Relaxed structures from a DFT study of Zn on Hf's site near the interface of amorphous HfO2 on amorphous InGaZn4O7

They can include metastable forms and reference structures, such as a clean host or a free molecule. Learned potentials proposed many of the starting structures, and made any amorphous part.

A periodic cell (Ga11Hf39In11O157Zn45), relaxed in r2SCAN:
263
Lattice="11 0 0 0 11 0 0 0 26.5684" pbc="T T T"
O 4.384 8.612 0.159
O 10.951 7.107 0.552
O 2.942 6.48 0.683
In 1.444 2.5 0.846
O 6.766 8.954 0.924
O 9.716 9.482 0.861
Zn 0.159 10.765 1.048
Zn 7.342 7.095 1.117
O 6.173 5.537 1.325
Zn 5.908 1.78 1.432
O 1.284 4.464 1.478
Zn 2.859 8.356 1.485
O 1.859 9.951 1.501
O 5.167 10.971 1.519
In 7.993 10.491 1.593
O 10.845 1.555 2.022
Zn 4.425 6.005 1.983
Zn 3.323 0.054 2.15
Zn 10.158 7.912 2.177
O 7.792 1.426 2.312
O 2.617 1.85 2.471
Zn 5.536 9.127 2.516
O 5.388 3.232 2.571
O 8.89 4.111 2.685
Zn 6.917 4.353 2.709
Ga 9.29 2.346 2.783
O 8.419 7.244 2.782
O 4.245 7.785 2.894
Zn 1.466 5.162 3.223
O 3.449 5.402 3.616
O 0.108 6.494 3.645
O 7.047 9.945 3.58
Zn 0.98 1.826 3.712
In 3.729 3.199 3.741
O 10.255 9.162 3.902
O 3.992 10.567 3.998
In 9.035 5.705 4.127
Zn 5.788 0.228 4.379
O 1.712 3.512 4.44
O 9.955 1.862 4.518
Zn 8.212 8.702 4.491
O 7.08 4.871 4.63
Ga 3.616 7.025 4.621
O 2.188 8.338 4.563
Zn 10.147 10.925 4.726
Ga 0.4 7.942 4.758
O 5.034 2.05 5.025
O 1.264 0.279 5.075
Ga 2.739 10.018 5.156
Zn 6.371 3.348 5.486
O 8.267 7.185 5.674
O 5.048 7.362 5.726
Zn 1.044 4.682 5.919
O 10.043 4.951 5.862
Zn 9.561 3.056 6.11
Zn 6.523 6.128 6.112
O 8.88 10.354 6.088
O 2.384 6.086 6.259
O 6.007 10.833 6.376
Ga 1.177 1.342 6.626
O 0.083 7.911 6.562
O 7.767 2.405 6.727
Zn 4.686 1.3 6.77
Zn 5.364 8.972 6.751
Ga 7.692 0.485 6.926
O 0.464 2.991 6.915
O 5.332 4.478 6.879
O 3.303 9.469 6.865
O 2.855 1.111 7.348
In 9.456 6.561 7.335
Zn 10.218 9.55 7.363
Zn 3.703 5.293 7.487
Zn 1.995 7.659 7.537
O 0.051 0.319 7.67
O 7.6 5.526 7.971
In 6.562 3.649 8.43
O 6.342 8.339 8.361
Ga 2.671 10.454 8.434
O 5.217 2.004 8.519
O 7.693 0.269 8.739
Zn 0.611 3.852 8.721
O 10.639 5.524 8.74
O 9.397 8.376 8.734
O 1.428 9.104 8.775
O 2.58 4.143 8.88
O 3.488 6.899 8.855
Zn 3.305 2.361 9.216
Ga 0.209 0.915 9.422
Zn 4.631 8.367 9.468
Zn 5.744 0.528 9.643
In 6.734 6.454 9.626
O 4.183 10.259 9.582
O 2.023 0.776 9.753
O 10.595 2.574 9.788
In 7.721 9.345 9.787
O 5.337 4.885 10.019
In 10.951 8.917 10.294
Zn 8.3 1.382 10.382
O 7.355 3.121 10.412
In 3.286 5.485 10.444
O 10.082 10.844 10.351
Ga 10.286 5.866 10.489
O 8.428 6.088 10.899
O 6.059 8 10.874
O 0.568 7.069 10.999
O 4.025 2.129 11.06
O 6.942 10.992 11.1
Zn 5.556 3.345 11.373
In 3.222 0.059 11.505
O 8.934 8.831 11.492
Zn 8.43 4.233 11.656
Zn 10.824 2.582 11.779
O 10.441 4.507 11.751
O 1.58 9.708 11.838
O 2.299 4.585 12.097
O 3.733 6.869 12.095
Zn 2.076 7.883 12.081
Zn 9.336 10.625 12.199
O 9.09 1.615 12.274
Zn 8.25 7.365 12.541
O 4.656 9.788 12.505
O 1.152 1.52 12.595
Zn 2.715 2.662 12.554
Ga 5.14 8 12.571
Zn 6.304 10.835 12.927
Zn 0.649 5.354 13.12
O 5.18 4.042 13.164
O 3.797 0.976 13.464
O 6.486 7.052 13.46
Zn 0.987 10.84 13.508
O 8.209 4.119 13.592
Zn 3.518 5.126 13.61
O 1.352 7.19 13.729
O 6.543 1.641 13.786
Ga 8.279 2.28 13.836
O 10.179 10.004 13.838
O 9.499 6.684 13.886
Zn 6.504 5.086 14.058
Zn 10.693 8.144 14.258
O 7.117 9.62 14.267
O 2.98 3.236 14.443
Zn 4.046 10.37 14.633
Hf 4.818 2.317 14.711
O 0.047 4.334 14.703
O 4.46 8.38 14.705
O 2.054 10.013 14.948
O 9.269 1.471 15.157
Hf 9.371 5.255 15.331
Hf 2.526 7.847 15.333
Hf 8.702 10.363 15.334
Zn 1.269 2.995 15.353
O 3.142 5.933 15.364
Hf 6.503 7.872 15.519
O 7.306 5.938 15.66
O 5.237 3.888 15.989
O 4.767 0.767 16.053
O 0.608 8.013 16.099
O 8.441 8.399 16.116
O 8.28 3.784 16.241
O 0.826 1.368 16.323
O 7.554 0.472 16.594
O 10.235 10.081 16.577
Hf 1.249 10.364 16.909
O 5.315 6.575 16.987
O 5.863 9.125 17.003
O 2.084 3.575 17.068
Hf 3.575 4.885 17.062
O 9.835 6.069 17.143
O 2.868 8.811 17.146
Hf 8.818 2.07 17.188
Hf 6.689 4.703 17.386
Hf 10.069 8.075 17.418
Hf 5.842 0.1 17.68
O 10.297 3.551 18.092
O 2.086 0.669 18.209
Hf 4.447 7.979 18.17
O 7.292 2.826 18.296
O 10.126 1.038 18.376
Hf 0.955 2.366 18.43
O 3.021 6.286 18.422
O 4.939 4.276 18.504
O 0.34 9.392 18.601
O 7.696 5.841 18.764
O 8.767 8.654 18.93
O 4.701 9.908 18.956
O 7.44 0.237 19.061
O 5.099 1.516 19.225
Hf 9.587 5.142 19.211
O 0.298 6.851 19.377
O 2.251 3.76 19.487
Hf 9.32 10.612 19.591
O 5.61 7.443 19.82
Hf 4.184 3.246 20.083
Hf 1.836 5.663 20.164
Hf 7.193 1.987 20.303
Hf 7.644 7.679 20.294
O 8.641 3.631 20.367
Hf 1.027 8.743 20.363
O 0.598 1.972 20.482
O 2.364 10.326 20.511
Hf 4.347 10.974 20.569
O 2.692 7.599 20.745
O 10.915 4.688 20.778
O 8.943 1.11 20.885
O 8.954 6.399 20.975
O 10.849 10.317 21.047
O 5.895 3.404 21.13
O 3.339 1.661 21.202
O 3.647 5.096 21.226
O 8.319 9.5 21.302
O 6.145 0.521 21.451
Hf 10.01 2.731 21.551
Hf 4.679 7.324 21.663
Hf 1.566 0.73 21.806
O 4.685 9.427 21.883
O 10.945 7.966 22.066
O 6.685 7.968 22.165
O 1.404 5.905 22.345
Hf 10.209 5.889 22.503
O 7.869 2.526 22.703
O 5.785 5.864 22.669
Hf 6.564 10.023 22.713
Hf 9.864 9.837 22.84
O 10.841 1.157 22.937
O 1.767 3.268 22.965
Hf 6.546 4.037 22.988
O 1.645 9.725 22.973
O 10.319 3.914 23.209
Hf 2.993 4.697 23.167
O 3.588 7.226 23.381
Hf 1.565 7.713 23.423
O 8.293 5.448 23.494
O 4.636 3.468 23.648
O 8.269 10.851 23.575
O 2.35 0.997 23.777
O 8.843 8.22 23.77
Hf 7.097 7.061 24.101
O 5.722 0.581 24.243
Hf 0.558 2.467 24.47
O 10.989 6.717 24.479
O 6.047 8.871 24.516
Hf 7.757 1.474 24.662
O 10.781 9.659 24.719
Hf 4.054 1.867 24.852
Zn 9.139 4.101 24.898
O 2.489 5.636 24.903
O 7.179 3.545 25.006
Hf 1.833 10.427 24.983
O 9.547 2.087 25.112
O 5.596 6.102 25.276
O 2.163 8.408 25.251
Hf 3.906 7.152 25.498
O 2.4 2.885 25.6
Hf 9.858 8.081 25.638
O 10.99 4.09 25.742
O 3.654 0.011 25.759
O 8.184 7.006 25.919
O 0.808 0.863 26.045
Hf 5.553 10.169 26.072
O 7.287 0.366 26.325
Zn 5.905 4.39 26.283
O 5.115 2.589 26.383
Hf 1.092 5.632 26.413

A periodic cell (Ga11Hf39In11O157Zn45, charge -1, net moment 1 μB), relaxed in r2SCAN:
263
Lattice="11 0 0 0 11 0 0 0 26.5684" pbc="T T T"
O 4.391 8.595 0.123
O 2.946 6.459 0.643
O 10.953 7.101 0.566
In 1.472 2.521 0.818
O 6.762 8.953 0.923
O 9.705 9.48 0.912
Zn 0.128 10.789 1.036
Zn 7.329 7.093 1.116
O 6.16 5.535 1.324
Zn 5.895 1.776 1.422
Zn 2.848 8.355 1.424
O 1.851 9.958 1.423
O 1.281 4.477 1.45
O 5.162 10.96 1.522
In 7.972 10.497 1.599
O 10.848 1.577 2.014
Zn 4.411 6.013 1.967
Zn 3.311 0.049 2.12
Zn 10.153 7.912 2.189
O 7.792 1.431 2.317
O 2.617 1.853 2.45
Zn 5.516 9.127 2.505
O 5.4 3.212 2.594
O 8.884 4.119 2.684
Zn 6.909 4.354 2.705
Ga 9.289 2.355 2.772
O 8.407 7.246 2.789
O 4.208 7.794 2.873
Zn 1.455 5.166 3.199
O 3.438 5.403 3.595
O 7.017 9.946 3.587
Zn 0.976 1.828 3.694
In 3.723 3.199 3.732
O 0.1 6.497 3.657
O 10.241 9.164 3.923
O 3.953 10.588 3.992
In 9.021 5.708 4.128
Zn 5.751 0.212 4.399
O 1.7 3.513 4.423
O 9.944 1.874 4.513
Zn 8.189 8.699 4.474
O 7.067 4.879 4.631
Ga 3.585 7.026 4.612
O 2.168 8.357 4.559
Zn 10.125 10.938 4.715
Ga 0.389 7.945 4.775
O 5.009 2.051 5.04
O 1.243 0.294 5.078
Ga 2.717 10.031 5.161
Zn 6.35 3.353 5.478
O 8.255 7.198 5.676
O 5.022 7.375 5.715
Zn 1.027 4.686 5.896
O 10.024 4.957 5.864
Zn 9.541 3.061 6.104
Zn 6.5 6.142 6.101
O 8.857 10.383 6.082
O 2.361 6.096 6.202
O 5.966 10.826 6.401
Ga 1.16 1.354 6.629
O 0.077 7.938 6.584
O 7.745 2.413 6.724
Zn 4.661 1.317 6.785
Zn 5.288 8.949 6.833
Ga 7.654 0.494 6.92
O 0.448 3.005 6.918
O 5.311 4.483 6.871
O 3.259 9.483 6.878
In 9.437 6.575 7.331
O 2.832 1.118 7.365
Zn 10.176 9.582 7.352
Zn 3.691 5.337 7.451
Zn 1.989 7.693 7.54
O 0.036 0.341 7.687
O 7.576 5.553 7.962
In 6.533 3.683 8.436
O 6.234 8.345 8.443
O 5.192 2.028 8.535
Ga 2.665 10.475 8.468
O 7.673 0.276 8.733
Zn 0.61 3.89 8.716
O 10.633 5.557 8.731
O 9.344 8.412 8.721
O 3.46 6.901 8.756
O 1.422 9.137 8.821
O 2.567 4.173 8.885
Zn 3.287 2.397 9.235
Ga 0.222 0.956 9.431
Zn 5.755 0.521 9.597
In 6.723 6.499 9.623
O 4.184 10.261 9.605
Zn 4.546 8.316 9.697
O 2.032 0.823 9.79
O 10.657 2.62 9.844
In 7.685 9.365 9.833
O 5.323 4.938 10.032
In 10.88 8.961 10.26
Zn 8.273 1.404 10.395
O 7.34 3.158 10.408
In 3.261 5.55 10.415
O 10.075 10.911 10.358
Ga 10.29 5.919 10.481
O 8.438 6.116 10.871
O 0.565 7.141 10.963
O 6.267 8.051 10.977
O 6.931 0.04 11.095
O 3.981 2.202 11.091
Zn 5.538 3.393 11.383
In 3.335 0.098 11.519
O 3.766 7.344 11.546
O 8.984 8.88 11.504
Zn 8.432 4.282 11.647
O 10.468 4.579 11.747
Zn 10.785 2.644 11.829
O 1.591 9.917 11.897
Zn 2.042 8.055 12.009
O 2.393 4.723 12.163
Zn 9.392 10.669 12.229
O 9.066 1.645 12.261
Zn 8.203 7.403 12.509
O 4.745 9.877 12.539
Zn 2.697 2.71 12.588
Ga 5.157 8.073 12.61
O 0.998 1.823 13.042
Zn 6.398 10.854 12.953
Zn 0.666 5.446 13.114
O 5.139 4.043 13.185
O 3.718 1.032 13.484
O 6.449 7.019 13.475
O 8.191 4.133 13.567
O 1.432 7.268 13.64
Zn 1.021 10.931 13.568
O 6.513 1.659 13.785
Ga 8.248 2.297 13.835
Zn 3.476 5.003 13.788
O 9.5 6.716 13.836
O 10.228 10.025 13.848
Zn 6.483 5.06 14.097
Zn 10.716 8.153 14.215
O 7.191 9.594 14.258
O 2.947 3.256 14.614
O 4.469 8.376 14.623
Zn 4.063 10.389 14.617
Hf 4.785 2.3 14.737
O 0.061 4.388 14.671
Zn 1.059 2.754 15.022
O 2.077 10.067 15.003
O 9.247 1.448 15.102
Hf 9.398 5.294 15.309
Hf 2.517 7.904 15.327
O 3.146 5.989 15.392
Hf 8.763 10.334 15.366
Hf 6.555 7.861 15.52
O 7.338 5.931 15.665
O 5.301 3.917 15.96
O 0.6 7.86 16.026
O 4.805 0.757 16.06
O 8.475 8.37 16.139
O 8.342 3.775 16.196
O 0.727 1.443 16.37
O 10.313 10.021 16.58
O 7.635 0.423 16.65
O 5.328 6.578 16.965
O 5.876 9.12 16.982
Hf 1.308 10.489 16.969
Hf 8.931 2.067 17.138
O 2.235 3.514 17.141
Hf 3.673 4.938 17.052
O 9.838 6.042 17.145
O 2.893 8.807 17.137
Hf 6.768 4.661 17.379
Hf 10.162 8.047 17.437
Hf 5.897 0.09 17.69
O 10.311 3.519 18.095
Hf 4.474 7.992 18.159
O 2.135 0.631 18.338
O 7.37 2.786 18.261
O 10.137 0.974 18.397
Hf 0.993 2.264 18.372
O 3.069 6.292 18.43
O 5.011 4.279 18.486
O 0.452 9.342 18.593
O 7.718 5.822 18.758
O 8.819 8.633 18.94
O 4.718 9.909 18.954
O 7.418 0.188 19.127
O 5.139 1.515 19.208
Hf 9.629 5.125 19.18
O 2.268 3.776 19.314
O 0.296 6.804 19.306
Hf 9.302 10.596 19.62
O 5.628 7.443 19.816
Hf 4.217 3.232 20.04
Hf 1.832 5.673 20.136
Hf 7.216 1.985 20.308
Hf 7.671 7.661 20.282
O 8.661 3.629 20.374
Hf 1.072 8.786 20.391
O 0.619 1.975 20.477
Hf 4.362 10.983 20.566
O 2.417 10.282 20.684
O 10.948 4.68 20.763
O 2.699 7.556 20.754
O 8.955 1.116 20.898
O 8.973 6.38 20.958
O 10.861 10.32 21.046
O 5.903 3.414 21.101
O 3.356 1.688 21.164
O 3.574 4.959 21.218
O 8.342 9.493 21.32
O 6.144 0.536 21.47
Hf 10.043 2.732 21.528
Hf 4.701 7.353 21.67
Hf 1.581 0.771 21.823
O 4.745 9.424 21.864
O 10.964 7.927 22.048
O 6.722 7.945 22.161
O 1.409 5.867 22.346
Hf 10.2 5.879 22.493
O 7.824 2.515 22.701
O 5.743 5.861 22.653
Hf 6.625 10.011 22.689
O 1.698 3.138 22.886
Hf 9.939 9.842 22.885
O 10.833 1.124 22.953
Hf 6.523 4.038 22.987
Hf 2.915 4.569 23.139
O 1.48 9.696 23.055
O 10.295 3.908 23.202
O 3.612 7.342 23.387
Hf 1.574 7.667 23.435
O 8.277 5.457 23.468
O 4.613 3.433 23.625
O 8.301 10.853 23.575
O 2.398 0.922 23.779
O 8.878 8.217 23.78
Hf 7.116 7.061 24.1
O 5.722 0.582 24.26
Hf 0.499 2.447 24.483
O 10.986 6.712 24.493
O 6.094 8.886 24.502
Hf 7.751 1.479 24.643
O 2.476 5.655 24.826
O 10.719 9.72 24.837
Hf 4.059 1.835 24.856
Zn 9.116 4.119 24.901
O 7.159 3.551 24.997
Hf 1.813 10.402 25.025
O 9.531 2.082 25.13
O 5.609 6.097 25.263
O 2.123 8.38 25.28
O 2.375 2.919 25.522
Hf 3.918 7.137 25.464
O 10.972 4.106 25.728
Hf 9.855 8.083 25.66
O 3.653 0 25.79
O 8.183 7.001 25.926
O 0.816 0.895 26.056
Hf 5.561 10.166 26.06
O 7.277 0.379 26.331
Zn 5.889 4.377 26.28
O 5.057 2.596 26.402
Hf 1.09 5.646 26.372

A periodic cell (Ga11Hf39In11O157Zn45, charge +2), relaxed in r2SCAN:
263
Lattice="11 0 0 0 11 0 0 0 26.5684" pbc="T T T"
O 4.408 8.588 0.093
O 10.972 7.109 0.55
O 2.972 6.449 0.615
In 1.494 2.51 0.868
O 6.774 8.972 0.919
O 9.725 9.489 0.873
Zn 7.343 7.116 1.133
Zn 0.16 10.784 1.063
O 6.177 5.558 1.304
Zn 2.878 8.361 1.401
O 1.886 9.967 1.411
Zn 5.89 1.801 1.467
O 1.307 4.479 1.472
O 5.176 10.979 1.528
In 7.995 10.51 1.594
O 10.864 1.572 2.02
Zn 4.416 5.991 1.958
Zn 3.328 0.049 2.161
Zn 10.18 7.907 2.19
O 7.798 1.446 2.303
O 2.63 1.849 2.497
Zn 5.545 9.146 2.521
O 5.374 3.273 2.577
O 8.893 4.128 2.679
Zn 6.919 4.373 2.7
Ga 9.299 2.365 2.769
O 8.428 7.257 2.791
O 4.238 7.802 2.837
Zn 1.459 5.172 3.23
O 3.442 5.433 3.614
O 7.053 9.956 3.584
Zn 0.981 1.841 3.731
O 0.106 6.506 3.656
In 3.729 3.221 3.76
O 10.266 9.169 3.913
O 3.996 10.558 4.007
In 9.039 5.706 4.133
Zn 5.791 0.23 4.391
O 9.96 1.878 4.508
O 1.712 3.529 4.455
Zn 8.211 8.681 4.457
O 7.081 4.884 4.627
Ga 3.643 7.077 4.558
O 2.193 8.347 4.58
Zn 10.138 10.94 4.702
Ga 0.404 7.947 4.78
O 5.035 2.055 5.03
O 1.27 0.294 5.102
Ga 2.739 10.03 5.172
Zn 6.366 3.363 5.48
O 8.265 7.194 5.685
O 5.043 7.388 5.707
Zn 1.032 4.675 5.944
O 10.037 4.953 5.876
Zn 9.554 3.058 6.101
Zn 6.517 6.145 6.099
O 8.888 10.41 6.092
O 2.339 6.079 6.31
O 6.009 10.84 6.396
O 0.075 7.933 6.585
Ga 1.173 1.337 6.657
O 7.764 2.426 6.742
Zn 4.676 1.302 6.766
Zn 5.365 8.98 6.757
Ga 7.687 0.511 6.938
O 5.346 4.504 6.886
O 3.302 9.495 6.886
O 0.439 2.976 6.953
In 9.453 6.553 7.339
Zn 10.169 9.565 7.332
O 2.855 1.137 7.403
Zn 3.706 5.303 7.454
Zn 1.985 7.652 7.547
O 0.11 0.274 7.735
O 7.606 5.536 8.007
In 6.592 3.659 8.423
O 6.338 8.333 8.381
O 5.245 2.025 8.499
Ga 2.672 10.454 8.46
Zn 0.603 3.854 8.747
O 9.374 8.393 8.73
O 7.723 0.275 8.756
O 10.627 5.524 8.771
O 2.575 4.136 8.903
O 3.511 6.888 8.855
O 1.499 9.062 8.858
Zn 3.32 2.355 9.175
Ga 0.24 0.908 9.47
Zn 4.627 8.358 9.463
Zn 5.79 0.548 9.6
O 4.227 10.262 9.578
In 6.718 6.459 9.653
O 2.049 0.775 9.826
In 7.697 9.342 9.805
O 10.681 2.569 9.907
O 5.339 4.885 10.076
In 10.903 8.895 10.229
Zn 8.31 1.376 10.425
O 7.37 3.116 10.437
In 3.282 5.482 10.416
O 10.122 10.838 10.413
Ga 10.273 5.873 10.516
O 8.415 6.087 10.924
O 6.041 8.025 10.911
O 4.069 2.09 11.015
O 0.557 7.095 11.012
O 6.942 10.996 11.107
Zn 5.575 3.328 11.375
In 3.375 0.034 11.473
O 8.918 8.812 11.51
Zn 8.412 4.245 11.691
O 10.433 4.541 11.801
Zn 10.798 2.613 11.884
O 1.663 9.823 11.897
O 3.717 6.92 12.08
Zn 2.038 7.953 12.056
O 2.329 4.546 12.151
Zn 9.346 10.582 12.229
O 9.104 1.578 12.323
Zn 2.757 2.659 12.431
Zn 8.231 7.333 12.567
Ga 5.162 8.023 12.62
O 4.708 9.858 12.631
Zn 6.424 10.822 12.958
O 1.052 1.832 13.136
O 5.058 3.944 13.187
Zn 0.638 5.379 13.156
Zn 3.644 5.311 13.415
O 3.666 1.171 13.488
O 6.462 6.955 13.478
Zn 1.022 10.877 13.476
O 8.18 4.077 13.624
O 1.348 7.205 13.704
O 6.565 1.591 13.86
Ga 8.297 2.236 13.894
O 9.524 6.65 13.89
O 10.227 10.002 13.867
Zn 6.452 4.962 14.17
Zn 10.685 8.128 14.26
O 7.191 9.537 14.261
Zn 4.07 10.368 14.596
O 0.088 4.297 14.736
O 4.503 8.337 14.674
Hf 4.792 2.267 14.772
Zn 1.255 2.781 14.935
O 2.093 9.963 14.892
O 9.324 1.446 15.216
O 3.194 5.913 15.189
Hf 9.383 5.199 15.316
Hf 2.589 7.803 15.254
O 3.067 3.24 15.398
Hf 8.738 10.31 15.364
Hf 6.557 7.824 15.523
O 7.373 5.937 15.7
O 5.482 3.932 15.866
O 4.804 0.643 16.023
O 0.654 8.014 16.107
O 8.48 8.362 16.147
O 8.292 3.736 16.255
O 1.079 1.259 16.526
O 7.541 0.401 16.591
O 10.268 10.018 16.614
Hf 3.707 4.768 16.781
Hf 1.259 10.085 16.811
O 5.272 6.476 16.935
O 9.85 6.008 17.119
O 2.907 8.736 17.087
O 5.878 9.006 17.052
Hf 8.728 2.015 17.205
Hf 6.745 4.709 17.411
Hf 10.106 7.978 17.48
O 2.062 0.859 17.618
O 2.178 3.599 17.709
Hf 5.83 10.986 17.68
O 10.268 3.51 18.078
Hf 4.415 7.856 18.182
O 7.284 2.846 18.339
O 2.998 6.165 18.293
O 10.087 0.964 18.369
O 4.929 4.214 18.376
Hf 0.692 2.239 18.547
O 0.478 9.315 18.613
O 7.717 5.885 18.778
O 8.796 8.637 18.94
O 4.62 9.858 18.954
O 7.417 0.247 19.068
O 5.068 1.462 19.153
O 2.159 3.744 19.182
Hf 9.603 5.15 19.229
O 0.2 6.792 19.247
Hf 9.237 10.571 19.662
O 5.613 7.417 19.81
Hf 4.244 3.23 20.002
Hf 1.824 5.777 20.023
Hf 7.204 2 20.344
Hf 7.642 7.659 20.297
O 8.664 3.648 20.372
Hf 1.09 8.88 20.441
O 0.562 1.976 20.518
O 2.35 10.448 20.498
Hf 4.353 0.001 20.55
O 2.744 7.607 20.564
O 10.96 4.679 20.758
O 8.944 1.13 20.896
O 8.98 6.404 20.957
O 3.328 1.727 21.124
O 5.878 3.439 21.066
O 3.421 4.848 21.098
O 10.83 10.369 21.052
O 8.306 9.518 21.298
O 6.133 0.563 21.449
Hf 9.965 2.763 21.624
Hf 4.691 7.433 21.675
Hf 1.591 0.801 21.899
O 4.696 9.486 21.886
O 10.948 7.998 22.057
O 6.689 7.986 22.166
O 1.408 5.964 22.297
O 5.662 5.861 22.532
Hf 10.211 5.917 22.498
O 7.828 2.584 22.642
Hf 6.583 10.062 22.729
O 1.65 3.151 22.907
Hf 9.897 9.893 22.888
O 10.825 1.14 22.984
Hf 6.5 4.103 22.982
O 1.63 9.733 22.951
Hf 2.869 4.599 23.081
O 10.266 3.973 23.235
O 3.561 7.346 23.342
O 8.226 5.513 23.426
Hf 1.527 7.717 23.47
O 8.277 10.918 23.549
O 4.579 3.478 23.609
O 2.429 0.964 23.789
O 8.84 8.298 23.801
Hf 7.127 7.11 24.126
O 5.723 0.61 24.236
Hf 0.49 2.463 24.546
O 10.943 6.722 24.471
O 6.066 8.917 24.494
Hf 7.722 1.512 24.678
O 10.81 9.67 24.741
O 2.441 5.667 24.793
Hf 4.074 1.893 24.878
Zn 9.107 4.162 24.924
O 7.165 3.589 24.962
Hf 1.868 10.433 25.022
O 9.515 2.103 25.126
O 5.611 6.095 25.195
O 2.149 8.41 25.281
Hf 3.914 7.135 25.435
O 2.376 2.925 25.574
Hf 9.861 8.109 25.672
O 3.672 0.039 25.799
O 10.958 4.115 25.75
O 8.193 7.015 25.923
O 0.817 0.883 26.042
Hf 5.562 10.179 26.084
O 7.301 0.373 26.312
Zn 5.917 4.408 26.283
O 5.126 2.608 26.392
Hf 1.107 5.634 26.397
